Relaxed structures from a DFT study of F on O's site in a stack of orthorhombic Hf0.5Zr0.5O2 between TiN(111) electrodes

They can include metastable forms and reference structures, such as a clean host or a free molecule. Learned potentials proposed many of the starting structures, and made any amorphous part.

A periodic cell (FHf36N60O143Ti80Zr36, net moment 1.1 μB), relaxed in r2SCAN:
356
Lattice="15.1531 0 0 0 10.5307 0 -2.4378 1.1262 24.9902" pbc="T T T"
Ti 8.748 0.16 -0.002
Ti 1.094 2.757 0.044
Ti 10.156 2.773 0.016
Ti 4.078 2.854 0.023
Ti 1.093 8.031 0.041
Ti 4.096 8.121 0.012
Ti 2.656 0.179 0.083
Ti 2.647 5.438 0.071
N 7.174 1.092 1.045
N 10.213 6.303 0.999
N 1.107 1.026 1.145
N 10.247 1.028 1.086
N 4.147 1.088 1.124
N 13.251 1.057 1.094
N 2.593 3.681 1.141
N 5.639 3.729 1.074
N 8.686 3.703 1.059
N 11.721 3.672 1.064
N 14.736 3.672 1.101
N 1.107 6.294 1.14
N 4.137 6.349 1.12
N 13.234 6.302 1.071
N 7.167 6.353 1.063
N 2.597 8.947 1.144
N 8.685 8.948 1.064
N 11.738 8.923 1.092
N 14.749 8.941 1.124
N 5.647 8.99 1.095
Ti 10.211 4.588 2.244
Ti 8.686 7.195 2.224
Ti 8.68 1.937 2.264
Ti 11.732 1.935 2.274
Ti 14.741 1.923 2.323
Ti 2.615 1.952 2.338
Ti 5.65 1.962 2.269
Ti 13.238 4.542 2.275
Ti 1.109 4.56 2.328
Ti 4.135 4.579 2.322
Ti 7.175 4.563 2.254
Ti 2.612 7.212 2.337
Ti 5.653 7.233 2.261
Ti 11.727 7.198 2.26
Ti 14.739 7.18 2.324
Ti 1.098 9.833 2.332
Ti 4.149 9.844 2.321
Ti 7.174 9.837 2.26
Ti 10.21 9.842 2.3
Ti 13.241 9.806 2.295
N 5.659 0.204 3.512
N 8.7 0.186 3.501
N 11.727 0.175 3.531
N 7.178 2.822 3.496
N 10.211 2.812 3.507
N 13.229 2.81 3.542
N 8.7 5.45 3.484
N 11.719 5.439 3.508
N 5.656 5.462 3.508
N 4.134 8.077 3.548
N 7.184 8.085 3.496
N 10.212 8.068 3.504
N 13.225 8.069 3.547
N 2.615 0.176 3.57
N 14.738 0.178 3.568
N 1.097 2.81 3.575
N 4.132 2.816 3.553
N 2.614 5.439 3.571
N 14.736 5.439 3.558
N 1.095 8.074 3.573
Ti 7.192 1.036 4.712
Ti 8.703 3.696 4.708
Ti 7.177 6.318 4.701
Ti 10.203 6.341 4.742
Ti 8.695 8.957 4.717
Ti 1.11 1.048 4.839
Ti 13.204 1.035 4.802
Ti 4.131 1.055 4.788
Ti 10.207 1.07 4.756
Ti -0.419 3.696 4.785
Ti 2.631 3.696 4.823
Ti 5.646 3.681 4.755
Ti 11.708 3.696 4.78
Ti 1.118 6.315 4.831
Ti 4.13 6.312 4.793
Ti 13.199 6.3 4.785
Ti -0.416 8.961 4.795
Ti 2.632 8.955 4.817
Ti 5.663 8.96 4.754
Ti 11.709 8.956 4.792
N 5.699 1.95 5.935
N 8.698 1.928 5.928
N 10.204 4.547 5.932
N 7.19 4.583 5.87
N 5.671 7.212 5.928
N 8.691 7.187 5.926
N 10.194 9.817 5.936
N 7.183 9.872 5.905
N -0.436 1.929 6.005
N 2.64 1.905 6.009
N 11.716 1.96 5.967
N 4.159 4.546 5.988
N 1.101 4.573 6.001
N 13.181 4.598 5.999
N -0.44 7.195 5.992
N 2.63 7.173 5.993
N 11.708 7.22 5.965
N 1.091 9.835 6.006
N 4.162 9.819 5.957
N 13.171 9.863 6.007
Ti 7.225 2.87 7.014
Ti 5.728 5.434 7.002
Ti 8.683 5.401 7.042
Ti 7.196 8.122 6.988
Ti 5.651 10.744 7.023
Ti 8.694 10.695 7.049
Ti 1.095 2.825 7.141
Ti 4.214 2.796 7.148
Ti 10.214 2.773 7.112
Ti 13.25 2.874 7.103
Ti -0.465 5.433 7.114
Ti 11.634 5.506 7.094
Ti 1.084 8.088 7.141
Ti 4.197 8.097 7.111
Ti 10.207 8.051 7.108
Ti 13.237 8.134 7.094
Ti -0.495 10.696 7.132
Ti 11.619 10.781 7.113
Ti 2.655 5.391 7.164
Ti 2.679 10.632 7.164
O 5.817 9.018 8.126
O 5.843 3.696 8.184
O 7.154 6.36 8.158
O 1.222 1.116 8.341
O -0.551 3.535 8.435
O 8.713 3.626 8.44
O 1.165 6.407 8.356
O -0.578 8.782 8.437
O 4.234 0.927 8.486
O 9.919 1.034 8.498
O 9.942 6.284 8.475
O 8.708 8.827 8.465
Zr 2.673 2.281 9.544
Zr 10.483 4.484 9.556
Zr 0.753 4.731 9.57
Zr 2.618 7.559 9.571
Zr 10.474 9.768 9.559
Zr 0.716 9.994 9.569
Zr 8.101 1.857 9.719
Zr 13.115 1.705 9.819
Zr 4.909 4.434 9.829
Zr 13.098 7.011 9.815
Zr 8.119 7.103 9.765
Zr 4.825 9.646 9.779
O 6.669 0.593 10.604
O 6.637 3.179 10.709
O 11.725 3.187 10.707
O 6.673 5.842 10.708
O 6.606 8.437 10.692
O 11.705 8.457 10.71
O 11.711 0.555 10.832
O 11.712 5.822 10.815
O 1.782 0.726 10.999
O 1.362 3.273 10.981
O -0.805 5.542 11.044
O 1.771 5.987 11.032
O 1.3 8.554 11.02
O 9.185 5.763 11.082
O -0.806 10.791 11.089
O 9.179 11.029 11.095
O 3.994 2.903 11.17
O 9.184 3.117 11.155
O 9.16 8.364 11.196
O 3.944 8.151 11.269
O 14.02 2.779 11.463
O 13.977 8.029 11.502
O 4.388 10.691 11.595
O 4.403 5.417 11.655
Hf 7.737 9.736 11.913
Hf 5.521 1.799 11.966
Hf 10.569 1.839 12.046
Hf 12.909 4.404 12.025
Hf 7.749 4.478 11.953
Hf 5.516 7.079 12.015
Hf 10.586 7.102 12.056
Hf 2.699 9.7 12.142
Hf 12.894 9.674 12.055
Hf 0.484 1.786 12.198
Hf 2.708 4.447 12.16
Hf 0.464 7.055 12.214
O 6.899 0.676 13.221
O 6.441 3.296 13.235
O 6.46 8.576 13.25
O 11.892 0.621 13.327
O 11.514 3.27 13.29
O 6.901 5.928 13.285
O 11.917 5.887 13.306
O 11.506 8.528 13.299
O 1.433 3.17 13.472
O 1.777 5.801 13.5
O 1.423 8.435 13.488
O 1.777 11.072 13.486
O 9.525 1.368 13.821
O 8.841 3.965 13.797
O 9.535 6.608 13.802
O 8.84 9.273 13.763
O -0.601 1.273 13.931
O 4.549 1.409 13.904
O -1.261 3.967 13.877
O 3.781 3.959 13.938
O -0.598 6.534 13.945
O 4.546 6.68 13.949
O -1.265 9.237 13.897
O 3.77 9.229 13.943
Zr 7.777 2.209 14.462
Zr 12.899 2.2 14.608
Zr 10.523 4.834 14.578
Zr 5.458 4.875 14.571
Zr 7.839 7.517 14.554
Zr 12.895 7.464 14.616
Zr 5.444 10.126 14.551
Zr 10.502 10.097 14.597
Zr 2.848 2.17 14.716
Zr 2.827 7.437 14.722
Zr 0.411 10.057 14.749
Zr 0.403 4.786 14.757
O 6.9 0.867 15.84
O 6.591 3.5 15.836
O 6.492 8.771 15.846
O 11.942 0.797 15.907
O 11.48 3.422 15.896
O 6.872 6.142 15.885
O 11.884 6.077 15.887
O 11.523 8.719 15.878
O 1.79 0.854 16.009
O 1.445 3.468 16.033
O 1.783 6.113 16.018
O 1.434 8.738 16.039
O 8.894 8.082 16.333
O -1.232 2.785 16.411
O 3.868 2.82 16.433
F 8.907 2.768 16.394
O 4.47 5.423 16.38
O 9.492 5.373 16.372
O -1.226 8.038 16.421
O 3.827 8.08 16.448
O 4.466 10.697 16.362
O 9.517 10.732 16.385
O -0.609 5.418 16.502
O -0.588 10.681 16.508
Hf 5.528 1.895 17.101
Hf 10.53 7.146 17.129
Hf 5.493 7.185 17.108
Hf 7.846 9.794 17.124
Hf 10.658 1.816 17.199
Hf 2.815 4.536 17.218
Hf 12.873 4.498 17.173
Hf 7.789 4.615 17.182
Hf 12.896 9.74 17.166
Hf 2.815 9.806 17.215
Hf 0.434 1.886 17.261
Hf 0.438 7.147 17.274
O 6.528 3.239 18.391
O 11.858 5.873 18.443
O 6.511 8.506 18.418
O 11.521 8.496 18.433
O 6.846 11.143 18.431
O 11.549 3.237 18.461
O 1.756 5.811 18.524
O 6.817 5.884 18.455
O 1.764 11.084 18.518
O 11.869 11.135 18.455
O 1.458 3.183 18.587
O 1.458 8.454 18.593
O 4.46 1.357 18.778
O 4.438 6.625 18.781
O 9.456 6.617 18.838
O 9.489 1.38 18.867
O -1.239 3.983 18.915
O 3.841 3.961 18.914
O 8.867 3.984 18.883
O -1.248 9.245 18.922
O 3.849 9.239 18.916
O 8.858 9.263 18.876
O -0.605 1.347 19.006
O -0.609 6.612 19.011
Zr 7.859 2.232 19.746
Zr 5.431 4.87 19.703
Zr 10.49 4.887 19.71
Zr 7.852 7.487 19.723
Zr 12.88 7.505 19.733
Zr 10.466 10.133 19.736
Zr 5.454 10.156 19.686
Zr 2.897 2.162 19.78
Zr 12.913 2.247 19.767
Zr 0.399 4.811 19.802
Zr 2.903 7.441 19.794
Zr 0.402 10.076 19.793
O 1.714 0.956 21.037
O 6.46 3.56 20.992
O 11.436 3.558 21.068
O 4.198 5.801 21.116
O 1.714 6.221 21.053
O 6.772 6.166 21.11
O 11.886 6.183 21.065
O 6.445 8.801 21.059
O 11.462 8.827 21.058
O 4.188 11.063 21.113
O 6.745 11.443 21.096
O 11.91 11.451 21.095
O 1.429 3.592 21.247
O 1.418 8.861 21.246
O 8.952 8.234 21.314
O -1.237 2.986 21.424
O 3.904 3.123 21.405
O 9.404 5.646 21.359
O -1.239 8.247 21.411
O 3.886 8.367 21.424
O 9.419 10.934 21.36
O 8.875 2.954 21.454
O -0.71 5.533 21.484
O -0.695 10.803 21.48
Hf 7.899 9.812 22.129
Hf 0.309 1.934 22.196
Hf 5.341 2.009 22.22
Hf 7.89 4.637 22.175
Hf 2.857 4.748 22.245
Hf 0.287 7.192 22.199
Hf 5.361 7.248 22.233
Hf 2.851 9.982 22.23
Hf 10.502 2.029 22.278
Hf 12.802 4.658 22.295
Hf 10.481 7.275 22.293
Hf 12.83 9.898 22.267
O 12.206 3.04 23.622
O 4.604 5.69 23.605
O 11.093 5.652 23.58
O 12.227 8.315 23.621
O 1.62 11.044 23.647
O 10.975 10.954 23.623
O 4.732 11.069 23.63
O 6.357 3.066 23.656
O 1.625 5.76 23.663
O 7.767 11.018 23.765
O 0.202 3.066 23.858
O 0.212 8.343 23.855
Ti 10.782 3.931 24.92
Ti 4.725 4.02 24.917
Ti 9.309 6.516 24.911
Ti 6.195 6.587 24.923
Ti 10.836 9.207 24.932
Ti 4.679 9.289 24.914
Ti 9.333 1.217 24.987
Ti 3.208 1.309 24.977
Ti 12.325 1.3 24.966
Ti 3.223 6.604 24.964
Ti 12.341 6.574 24.954
Ti 7.792 9.222 24.983

A periodic cell (FHf36N60O143Ti80Zr36, net moment 0.1 μB), relaxed in r2SCAN:
356
Lattice="15.1531 0 0 0 10.5307 0 -2.4378 1.1262 24.9902" pbc="T T T"
Ti 8.749 0.16 -0.002
Ti 1.094 2.757 0.044
Ti 10.157 2.775 0.016
Ti 4.079 2.853 0.022
Ti 1.093 8.031 0.041
Ti 4.096 8.121 0.011
Ti 2.656 0.179 0.083
Ti 2.647 5.438 0.071
N 7.175 1.091 1.044
N 10.213 6.304 1.001
N 1.106 1.025 1.145
N 10.247 1.028 1.086
N 4.148 1.087 1.123
N 13.25 1.057 1.094
N 2.593 3.68 1.141
N 5.639 3.728 1.074
N 8.686 3.703 1.061
N 11.722 3.671 1.065
N 14.736 3.671 1.101
N 1.107 6.294 1.14
N 4.138 6.349 1.12
N 13.233 6.301 1.071
N 7.168 6.351 1.062
N 2.597 8.946 1.144
N 8.685 8.948 1.064
N 11.738 8.923 1.092
N 14.749 8.941 1.124
N 5.648 8.989 1.094
Ti 10.212 4.589 2.243
Ti 8.687 7.194 2.224
Ti 8.681 1.936 2.264
Ti 11.732 1.934 2.275
Ti 14.741 1.923 2.323
Ti 2.616 1.951 2.338
Ti 5.65 1.962 2.268
Ti 13.239 4.542 2.275
Ti 1.109 4.559 2.327
Ti 4.136 4.578 2.322
Ti 7.174 4.562 2.254
Ti 2.613 7.212 2.336
Ti 5.653 7.233 2.261
Ti 11.727 7.197 2.26
Ti 14.739 7.181 2.323
Ti 1.098 9.832 2.332
Ti 4.149 9.843 2.321
Ti 7.174 9.836 2.26
Ti 10.21 9.841 2.301
Ti 13.241 9.805 2.295
N 5.659 0.203 3.512
N 8.7 0.185 3.501
N 11.727 0.174 3.531
N 7.178 2.821 3.496
N 10.211 2.812 3.507
N 13.229 2.809 3.542
N 8.7 5.449 3.484
N 11.719 5.439 3.508
N 5.656 5.461 3.508
N 4.135 8.076 3.548
N 7.184 8.084 3.495
N 10.212 8.067 3.504
N 13.225 8.068 3.547
N 2.615 0.175 3.57
N 14.739 0.178 3.567
N 1.097 2.809 3.575
N 4.132 2.815 3.553
N 2.614 5.438 3.57
N 14.736 5.438 3.557
N 1.096 8.073 3.573
Ti 7.192 1.035 4.712
Ti 8.703 3.695 4.708
Ti 7.177 6.317 4.7
Ti 10.203 6.341 4.743
Ti 8.695 8.957 4.718
Ti 1.111 1.048 4.839
Ti 13.204 1.034 4.801
Ti 4.131 1.055 4.787
Ti 10.207 1.069 4.757
Ti -0.418 3.695 4.785
Ti 2.631 3.696 4.823
Ti 5.646 3.68 4.756
Ti 11.708 3.695 4.78
Ti 1.118 6.314 4.831
Ti 4.131 6.311 4.793
Ti 13.199 6.299 4.784
Ti -0.416 8.961 4.795
Ti 2.632 8.954 4.817
Ti 5.663 8.959 4.754
Ti 11.709 8.955 4.792
N 5.7 1.948 5.935
N 8.698 1.927 5.928
N 10.204 4.546 5.932
N 7.19 4.582 5.87
N 5.671 7.211 5.928
N 8.692 7.186 5.926
N 10.194 9.816 5.936
N 7.183 9.871 5.906
N -0.435 1.929 6.004
N 2.64 1.904 6.01
N 11.717 1.96 5.967
N 4.159 4.545 5.988
N 1.102 4.572 6.001
N 13.181 4.598 5.999
N -0.44 7.194 5.992
N 2.63 7.172 5.992
N 11.709 7.22 5.965
N 1.091 9.835 6.004
N 4.162 9.818 5.956
N 13.172 9.863 6.007
Ti 7.226 2.869 7.014
Ti 5.728 5.434 7.002
Ti 8.683 5.4 7.043
Ti 7.196 8.121 6.987
Ti 5.651 10.743 7.023
Ti 8.694 10.694 7.05
Ti 1.095 2.825 7.141
Ti 4.214 2.795 7.147
Ti 10.215 2.772 7.112
Ti 13.251 2.873 7.103
Ti -0.464 5.432 7.114
Ti 11.634 5.505 7.094
Ti 10.208 8.049 7.109
Ti 1.084 8.087 7.14
Ti 4.197 8.096 7.11
Ti 13.237 8.133 7.094
Ti -0.493 10.696 7.131
Ti 11.62 10.78 7.113
Ti 2.655 5.389 7.164
Ti 2.678 10.63 7.164
O 5.817 9.016 8.126
O 5.843 3.694 8.184
O 7.154 6.359 8.158
O 1.22 1.114 8.342
O -0.552 3.534 8.435
O 8.713 3.625 8.44
O 1.164 6.405 8.357
O -0.579 8.783 8.435
O 4.234 0.926 8.486
O 9.919 1.033 8.498
O 9.942 6.283 8.476
O 8.708 8.826 8.464
Zr 2.672 2.278 9.544
Zr 10.481 4.483 9.557
Zr 0.751 4.73 9.572
Zr 2.617 7.557 9.571
Zr 10.473 9.767 9.56
Zr 0.715 9.992 9.571
Zr 8.101 1.855 9.72
Zr 13.114 1.705 9.819
Zr 4.909 4.433 9.828
Zr 13.096 7.011 9.816
Zr 8.118 7.102 9.765
Zr 4.824 9.646 9.778
O 6.669 0.594 10.605
O 6.637 3.178 10.71
O 11.725 3.186 10.707
O 6.672 5.841 10.709
O 6.605 8.436 10.693
O 11.704 8.457 10.711
O 11.71 0.555 10.833
O 11.711 5.821 10.816
O 1.782 0.725 10.999
O 1.363 3.273 10.98
O -0.806 5.543 11.043
O 1.772 5.987 11.032
O 1.3 8.553 11.02
O 9.184 5.761 11.083
O -0.806 10.792 11.088
O 9.179 11.027 11.096
O 3.993 2.902 11.168
O 9.184 3.117 11.153
O 9.16 8.363 11.195
O 3.943 8.15 11.268
O 14.021 2.781 11.463
O 13.977 8.03 11.502
O 4.389 10.69 11.595
O 4.404 5.415 11.656
Hf 7.736 9.735 11.914
Hf 5.521 1.799 11.966
Hf 10.568 1.838 12.047
Hf 12.909 4.404 12.026
Hf 7.748 4.477 11.953
Hf 5.514 7.079 12.016
Hf 10.586 7.101 12.057
Hf 2.699 9.7 12.142
Hf 12.894 9.674 12.056
Hf 0.483 1.786 12.198
Hf 2.707 4.447 12.16
Hf 0.463 7.054 12.214
O 6.898 0.674 13.222
O 6.442 3.294 13.236
O 11.889 0.619 13.328
O 11.514 3.267 13.291
O 6.9 5.926 13.285
O 11.915 5.886 13.307
O 11.506 8.526 13.3
O 6.46 8.574 13.25
O 1.432 3.169 13.472
O 1.776 5.8 13.5
O 1.422 8.435 13.488
O 1.776 11.071 13.486
O 9.523 1.367 13.822
O 8.841 3.964 13.797
O 9.533 6.608 13.803
O 8.84 9.271 13.763
O -0.602 1.272 13.929
O 4.548 1.409 13.903
O -1.261 3.967 13.878
O 3.78 3.959 13.938
O -0.599 6.533 13.945
O 4.544 6.679 13.948
O -1.266 9.236 13.898
O 3.769 9.229 13.942
Zr 7.776 2.207 14.464
Zr 12.898 2.199 14.608
Zr 10.521 4.833 14.579
Zr 5.457 4.875 14.571
Zr 7.838 7.517 14.555
Zr 12.894 7.463 14.617
Zr 5.442 10.126 14.551
Zr 10.501 10.095 14.599
Zr 2.847 2.17 14.716
Zr 2.826 7.436 14.721
Zr 0.411 10.056 14.749
Zr 0.402 4.785 14.757
O 6.899 0.867 15.841
O 6.589 3.501 15.836
O 6.492 8.772 15.846
O 11.942 0.796 15.908
O 11.479 3.421 15.896
O 6.871 6.141 15.885
O 11.883 6.076 15.888
O 11.523 8.718 15.878
O 1.789 0.854 16.009
O 1.444 3.468 16.034
O 1.782 6.113 16.018
O 1.433 8.738 16.039
O 8.894 8.082 16.333
O -1.232 2.784 16.41
O 3.867 2.819 16.432
F 8.904 2.766 16.393
O 4.469 5.423 16.379
O 9.49 5.372 16.373
O -1.226 8.037 16.422
O 3.826 8.08 16.447
O 4.465 10.697 16.361
O 9.515 10.731 16.385
O -0.609 5.417 16.503
O -0.588 10.681 16.509
Hf 5.527 1.895 17.101
Hf 10.529 7.145 17.13
Hf 5.491 7.184 17.108
Hf 7.844 9.793 17.125
Hf 10.658 1.814 17.199
Hf 2.814 4.535 17.217
Hf 12.872 4.497 17.174
Hf 7.788 4.613 17.183
Hf 12.896 9.739 17.166
Hf 2.814 9.806 17.214
Hf 0.434 1.886 17.261
Hf 0.438 7.146 17.274
O 6.529 3.236 18.391
O 11.857 5.871 18.445
O 6.511 8.504 18.419
O 11.521 8.494 18.433
O 6.845 11.141 18.432
O 11.549 3.235 18.461
O 1.756 5.809 18.523
O 6.815 5.882 18.457
O 1.763 11.083 18.517
O 11.868 11.133 18.455
O 1.458 3.182 18.588
O 1.458 8.453 18.593
O 4.459 1.357 18.777
O 4.436 6.624 18.779
O 9.455 6.616 18.839
O 9.489 1.378 18.867
O -1.239 3.982 18.915
O 3.841 3.96 18.912
O 8.867 3.983 18.883
O -1.248 9.244 18.922
O 3.849 9.238 18.914
O 8.858 9.261 18.877
O -0.605 1.346 19.007
O -0.609 6.61 19.012
Zr 7.858 2.23 19.746
Zr 5.429 4.87 19.705
Zr 10.488 4.885 19.711
Zr 7.851 7.486 19.724
Zr 12.879 7.504 19.732
Zr 10.465 10.131 19.736
Zr 5.452 10.155 19.686
Zr 2.897 2.163 19.78
Zr 12.913 2.246 19.766
Zr 0.399 4.811 19.802
Zr 2.903 7.44 19.793
Zr 0.402 10.075 19.792
O 1.714 0.956 21.036
O 6.461 3.56 20.99
O 11.436 3.557 21.067
O 4.196 5.806 21.114
O 1.714 6.221 21.052
O 6.771 6.165 21.114
O 11.887 6.183 21.067
O 6.446 8.801 21.059
O 11.462 8.826 21.058
O 4.187 11.066 21.113
O 6.745 11.443 21.097
O 11.911 11.449 21.096
O 1.43 3.592 21.247
O 1.418 8.861 21.246
O 8.951 8.233 21.316
O -1.237 2.985 21.424
O 3.907 3.128 21.402
O 9.403 5.645 21.361
O -1.239 8.245 21.41
O 3.888 8.371 21.421
O 9.419 10.933 21.359
O 8.876 2.953 21.453
O -0.71 5.531 21.485
O -0.693 10.802 21.481
Hf 7.899 9.812 22.129
Hf 0.31 1.934 22.195
Hf 5.341 2.01 22.22
Hf 7.889 4.633 22.174
Hf 2.858 4.75 22.245
Hf 0.288 7.191 22.199
Hf 5.358 7.252 22.235
Hf 2.85 9.983 22.229
Hf 10.504 2.028 22.279
Hf 12.802 4.657 22.294
Hf 10.482 7.276 22.293
Hf 12.832 9.896 22.266
O 12.204 3.039 23.621
O 4.608 5.689 23.603
O 11.089 5.652 23.58
O 12.226 8.314 23.621
O 1.619 11.044 23.646
O 10.973 10.955 23.625
O 4.734 11.07 23.63
O 6.359 3.068 23.654
O 1.625 5.761 23.662
O 7.768 11.018 23.765
O 0.202 3.065 23.858
O 0.212 8.342 23.855
Ti 10.782 3.932 24.92
Ti 4.725 4.021 24.917
Ti 9.307 6.515 24.91
Ti 6.198 6.585 24.922
Ti 10.835 9.206 24.932
Ti 4.68 9.287 24.913
Ti 9.333 1.217 24.987
Ti 3.209 1.309 24.977
Ti 12.324 1.299 24.966
Ti 3.222 6.602 24.964
Ti 12.341 6.571 24.955
Ti 7.791 9.222 24.983
